Relaxed structures: C2/m Zn2V2O7(111) on P42/mnm MgF2(100)

1 cell of Zn2V2O7(111) on 3 of MgF2(100), with [1-10] along [01-1]; the film is strained by +3.6% and −2.7% in the plane and −0.5% along its normal. The learned potential PET-MAD placed the film on the substrate, for up to three pairs of terminations. DFT then relaxed up to 6 Å on each side of the interface, with the rest of the substrate held and the rest of the film rigid, and the same atoms of each slab alone.

The interface (48 F, 24 Mg, 42 O, 12 V and 12 Zn atoms), relaxed in r2SCAN+rVV10:
138
Lattice="3.0267 4.5863 0 -6.0533 4.5863 0 0 0 50.4" pbc="T T F"
F -0.001 1.638 6.733
F -3.028 6.224 6.733
F -0.001 6.224 6.733
Mg -1.514 2.237 7.715
Mg -4.541 6.823 7.715
Mg -1.514 6.823 7.715
F -3.027 3.308 8.562
F 0 3.308 8.562
F -3.027 7.894 8.562
F -4.541 5.539 9.175
F -1.514 5.539 9.175
F 1.513 5.539 9.175
Mg -0.001 0.003 10.053
Mg -3.027 4.589 10.053
Mg -0.001 4.589 10.053
F -4.54 3.659 10.942
F -1.514 3.66 10.942
F 1.513 3.66 10.942
F 0 1.375 11.463
F -3.027 5.961 11.463
F 0 5.961 11.463
Mg -1.513 2.293 12.363
Mg 1.513 2.293 12.363
Mg -1.513 6.88 12.363
F -3.027 3.198 13.268
F 0 3.198 13.268
F -3.027 7.784 13.268
F -4.54 5.491 13.751
F -1.513 5.491 13.751
F 1.513 5.491 13.751
Mg 0 0 14.656
Mg -3.027 4.586 14.656
Mg 0 4.586 14.656
F -4.54 3.682 15.561
F -1.513 3.682 15.561
F 1.513 3.682 15.561
F 0 1.388 16.045
F -3.027 5.975 16.045
F 0 5.975 16.045
Mg -1.513 2.293 16.949
Mg 1.513 2.293 16.949
Mg -1.513 6.88 16.949
F -3.027 3.198 17.854
F 0 3.198 17.854
F -3.027 7.784 17.854
F -4.54 5.491 18.338
F -1.513 5.491 18.338
F 1.513 5.491 18.338
Mg 0 0 19.243
Mg -3.027 4.586 19.243
Mg 0 4.586 19.243
F -4.538 3.663 20.132
F -1.52 3.669 20.142
F 1.519 3.674 20.152
F 0.013 1.366 20.668
F -3.041 5.955 20.674
F 0.004 5.959 20.651
Mg -1.516 2.284 21.548
Mg -1.515 6.884 21.535
Mg 1.522 2.317 21.579
F -3.044 3.22 22.445
F -0.023 3.242 22.388
F -2.978 7.839 22.456
F -4.564 5.541 23.031
F -1.487 5.54 22.955
F 1.513 5.555 23.027
Mg -3.044 4.573 23.833
Mg 0.004 4.555 23.823
Mg -6.042 4.601 23.946
F 1.508 3.505 24.51
F -1.527 3.789 24.744
F -4.516 3.844 25.043
O -2.901 5.903 25.359
O -0.219 1.374 25.587
O 0.112 5.419 25.83
Zn -4.535 6.779 26.048
V -1.636 5.392 26.394
V 1.679 5.372 26.756
O 2.082 3.786 27.051
Zn -4.181 3.868 27.258
O -2.135 4.036 27.293
O -1.616 6.617 27.507
O -4.742 5.663 27.739
O -1.49 1.495 28.304
Zn -1.617 3.497 29.188
O 0.466 3.308 29.336
O -3.763 3.584 29.299
V -4.83 6.374 29.327
O -3.224 6.766 29.804
O -0.947 5.272 29.953
V -1.477 6.878 30.108
Zn 1.207 5.046 30.193
O 0.451 0.806 30.467
O -2.185 2.384 30.818
O -1.586 7.354 31.759
O 1.74 4.393 32.077
Zn -5.06 4.704 32.318
V -2.298 3.037 32.44
O -2.823 4.63 32.511
O -0.615 3.234 32.866
O -4.475 6.412 33.235
V 1.065 3.422 33.303
Zn -2.233 6.337 33.429
O 0.064 6.65 33.664
O -2.679 8.268 33.986
O 0.947 4.066 34.926
O -1.78 5.691 35.245
Zn 0.5 6.002 35.485
V -2.791 8.922 35.608
O -0.289 1.342 35.679
O -4.135 4.532 36.034
O -1.942 3.123 36.403
V -2.455 4.72 36.47
Zn 0.301 3.049 36.597
O -3.457 7.948 36.831
O -0.145 4.98 37.153
O -2.573 5.364 38.094
O 0.753 2.403 38.412
Zn -2.868 7.289 38.743
V -0.228 5.468 38.791
O -0.714 7.069 38.997
O 1.506 5.487 39.133
V 0.079 1.374 39.569
O -1.033 4.218 39.616
O -5.174 4.464 39.587
Zn -3.144 4.332 39.819
O -3.158 6.352 40.612
O 0.003 2.043 41.17
Zn -0.66 3.808 41.5
O 0.179 5.483 41.587
O -2.624 3.635 41.689
V -3.231 6.784 42.306
O 2.317 3.784 42.458
V 0.069 6.789 42.609
Zn -0.146 0.968 42.892
O -4.31 5.805 43.138
O -1.622 6.75 43.143
O -1.65 1.985 43.661

The strained slab of C2/m Zn2V2O7(111) alone (42 O, 12 V and 12 Zn atoms), relaxed in r2SCAN+rVV10:
66
Lattice="3.0267 4.5863 0 -6.0533 4.5863 0 0 0 32" pbc="T T F"
O -3.062 5.875 6.795
O -0.425 2.014 7.298
O -0.097 5.665 7.33
Zn 1.459 2.269 7.552
V -1.788 5.608 7.869
O 2.029 4.033 8.015
V 1.522 5.625 8.139
O -2.145 4.159 8.755
O -1.896 6.884 8.942
Zn -4.105 3.986 8.992
O -4.738 5.768 9.27
O -1.582 1.479 9.824
Zn -1.605 3.474 10.646
O 0.456 3.368 10.831
V 1.215 1.853 10.87
O -3.714 3.599 10.877
O -1.009 5.303 11.44
O -3.242 6.858 11.362
Zn 1.229 5.086 11.701
V -1.492 6.896 11.658
O 0.455 0.846 11.998
O -2.169 2.384 12.365
O -1.57 7.354 13.306
O 1.756 4.393 13.624
Zn -5.044 4.704 13.864
V -2.281 3.037 13.987
O -2.806 4.63 14.058
O -0.598 3.234 14.413
V 1.082 3.422 14.849
O -4.458 6.412 14.782
Zn -2.216 6.337 14.976
O 0.08 6.65 15.21
O -2.662 8.268 15.533
O 0.964 4.066 16.473
O -1.764 5.691 16.791
Zn 0.516 6.002 17.032
O -0.273 1.342 17.225
V -2.775 8.922 17.154
O -4.119 4.532 17.58
O -1.925 3.124 17.95
V -2.438 4.72 18.017
Zn 0.317 3.049 18.143
O -3.44 7.948 18.378
O -0.129 4.98 18.7
O -2.557 5.364 19.641
O 0.769 2.403 19.959
V -0.211 5.468 20.338
Zn -2.852 7.289 20.29
O -0.698 7.069 20.544
O 1.523 5.487 20.68
V 0.096 1.374 21.115
O -5.158 4.464 21.134
O -1.017 4.218 21.163
Zn -3.127 4.332 21.366
O -3.142 6.352 22.159
O 0.019 2.043 22.717
Zn -0.644 3.808 23.047
O 0.195 5.483 23.134
O -2.608 3.635 23.236
V -3.215 6.784 23.853
O 2.333 3.784 24.005
V 0.086 6.789 24.156
Zn -0.13 0.968 24.439
O -4.293 5.805 24.684
O -1.606 6.75 24.689
O -1.634 1.985 25.208

The interface (48 F, 24 Mg, 42 O, 12 V and 12 Zn atoms), relaxed in r2SCAN+rVV10:
138
Lattice="3.0267 4.5863 0 -6.0533 4.5863 0 0 0 51.2" pbc="T T F"
F -0.001 1.638 6.546
F -3.028 6.224 6.546
F -0.001 6.224 6.546
Mg -1.514 2.237 7.528
Mg -4.541 6.823 7.528
Mg -1.514 6.823 7.528
F -3.027 3.308 8.375
F 0 3.308 8.375
F -3.027 7.894 8.375
F -4.541 5.539 8.988
F -1.514 5.539 8.988
F 1.513 5.539 8.988
Mg -0.001 0.003 9.866
Mg -3.027 4.589 9.866
Mg -0.001 4.589 9.866
F -4.54 3.659 10.755
F -1.514 3.66 10.755
F 1.513 3.66 10.755
F 0 1.375 11.276
F -3.027 5.961 11.276
F 0 5.961 11.276
Mg -1.513 2.293 12.176
Mg 1.513 2.293 12.176
Mg -1.513 6.88 12.176
F -3.027 3.198 13.081
F 0 3.198 13.081
F -3.027 7.784 13.081
F -4.54 5.491 13.564
F -1.513 5.491 13.564
F 1.513 5.491 13.564
Mg 0 0 14.469
Mg -3.027 4.586 14.469
Mg 0 4.586 14.469
F -4.54 3.682 15.374
F -1.513 3.682 15.374
F 1.513 3.682 15.374
F 0 1.388 15.857
F -3.027 5.975 15.857
F 0 5.975 15.857
Mg -1.513 2.293 16.762
Mg 1.513 2.293 16.762
Mg -1.513 6.88 16.762
F -3.027 3.198 17.667
F 0 3.198 17.667
F -3.027 7.784 17.667
F -4.54 5.491 18.151
F -1.513 5.491 18.151
F 1.513 5.491 18.151
Mg 0 0 19.055
Mg -3.027 4.586 19.055
Mg 0 4.586 19.055
F -4.536 3.648 19.937
F -1.52 3.675 19.956
F 1.512 3.672 19.968
F 0.012 1.378 20.487
F -3.065 5.941 20.488
F 0.017 5.962 20.465
Mg -1.511 6.85 21.328
Mg -1.505 2.308 21.377
Mg 1.485 2.325 21.428
F -2.979 7.81 22.202
F -3.042 3.203 22.285
F -0.057 3.301 22.255
F -1.545 5.571 22.804
F 1.573 5.562 22.811
F -4.56 5.548 22.896
Mg -3.023 4.545 23.674
Mg -3.071 9.055 23.654
Mg 0.015 4.661 23.789
F 1.478 3.543 24.357
F -4.559 3.84 24.724
F -1.558 4.16 24.817
O 0.48 6.077 25.251
V -1.943 1.96 26.696
O -0.236 2.429 26.695
O 2.495 3.822 26.695
Zn -4.642 3.826 26.821
O -3.971 5.677 26.787
V 1.483 2.582 27.225
O -2.701 3.453 27.166
Zn -1.537 4.929 27.681
O 0.501 5.361 27.838
O -1.944 6.786 28.145
O 1.405 2.73 28.958
O -1.25 4.275 29.517
Zn 1.122 4.62 29.633
O -5.467 4.442 29.682
V -2.034 7.404 29.759
O -3.413 2.802 30.306
O -1.107 1.595 30.554
Zn 1.024 1.598 30.663
V -1.744 3.19 30.687
O -2.906 6.509 30.93
O 0.464 3.564 31.295
O -1.963 3.947 32.235
O -4.691 5.572 32.553
Zn -2.411 5.883 32.794
V 0.352 4.217 32.916
O -0.173 5.81 32.987
O 2.034 4.413 33.342
O -1.825 7.591 33.712
V -5.365 4.602 33.779
Zn -2.61 2.93 33.905
O -0.314 3.243 34.14
O -3.056 4.862 34.462
O -5.484 5.245 35.403
O -2.157 2.284 35.721
Zn 0.122 2.595 35.962
V -3.168 5.515 36.084
O -3.693 7.108 36.155
O -1.486 5.712 36.51
O 0.708 4.303 36.879
V 0.195 5.9 36.947
Zn -3.103 8.815 37.073
O -3.834 4.541 37.308
O -0.523 1.574 37.63
O 0.076 6.544 38.57
O -2.651 8.169 38.889
V -0.815 2.401 39.149
Zn -3.614 3.908 39.23
O -1.512 3.982 39.33
O 0.823 2.953 39.515
V -3.591 7.336 40.066
Zn -0.521 5.428 40.234
O -3.385 5.686 40.194
O -1.204 1.319 40.349
O -0.966 7.254 40.886
O -3.601 7.959 41.675
O 0.04 4.731 42.043
Zn 2.016 5.228 42.181
V -0.933 7.482 42.623
Zn -3.867 6.267 42.842
O 0.22 1.986 42.864
O -4.435 4.44 42.956
O -2.267 2.91 43.163
V -0.578 3.528 43.197
O -2.015 6.397 43.348
O -0.097 3.994 44.63

The strained slab of C2/m Zn2V2O7(111) alone (42 O, 12 V and 12 Zn atoms), relaxed in r2SCAN+rVV10:
66
Lattice="3.0267 4.5863 0 -6.0533 4.5863 0 0 0 33.6" pbc="T T F"
O 0.592 6.215 7.112
O -3.523 8.404 8.379
V -1.933 2.08 8.541
O -0.252 2.726 8.576
O -4.147 5.762 8.732
O -2.744 3.612 8.903
Zn -4.699 3.927 8.879
V 1.451 2.719 9.093
Zn -1.49 4.952 9.551
O 0.489 5.455 9.69
O -1.955 6.803 10.043
O 1.473 2.919 10.832
O -1.288 4.276 11.392
O -5.156 4.512 11.502
Zn 1.022 4.738 11.502
V -1.949 7.444 11.645
O -3.332 2.638 12.185
O -1.001 1.593 12.405
Zn -4.943 6.263 12.502
V -1.695 3.175 12.576
O -2.893 6.652 12.842
O 0.455 3.601 13.161
O -1.972 3.984 14.102
O -4.699 5.609 14.42
Zn -2.42 5.92 14.661
V 0.343 4.254 14.783
O -0.182 5.847 14.854
O 2.026 4.45 15.209
V -5.374 4.639 15.646
O -1.834 7.628 15.579
Zn -2.619 2.967 15.772
O -0.323 3.28 16.007
O -3.065 4.899 16.329
O -5.492 5.282 17.27
O -2.166 2.321 17.588
Zn 0.113 2.632 17.828
V -3.177 5.552 17.951
O -3.702 7.145 18.022
O -1.495 5.748 18.377
O 0.699 4.34 18.746
V 0.186 5.937 18.813
Zn -3.112 8.852 18.94
O -3.843 4.578 19.174
O -0.532 1.611 19.497
O 0.067 6.581 20.437
O -2.66 8.206 20.755
V -0.824 2.437 21.016
Zn -3.622 3.945 21.097
O -1.521 4.019 21.197
O 0.814 2.99 21.382
V -3.6 7.373 21.933
Zn -0.529 5.465 22.101
O -3.394 5.722 22.061
O -1.213 1.355 22.216
O -0.975 7.291 22.753
O -3.61 7.996 23.542
O 0.031 4.768 23.909
Zn 2.007 5.265 24.048
V -0.942 7.519 24.49
O 0.211 2.023 24.73
Zn -3.876 6.304 24.708
O -4.444 4.477 24.823
O -2.276 2.947 25.03
V -0.587 3.565 25.063
O -2.024 6.434 25.215
O -0.106 4.031 26.496
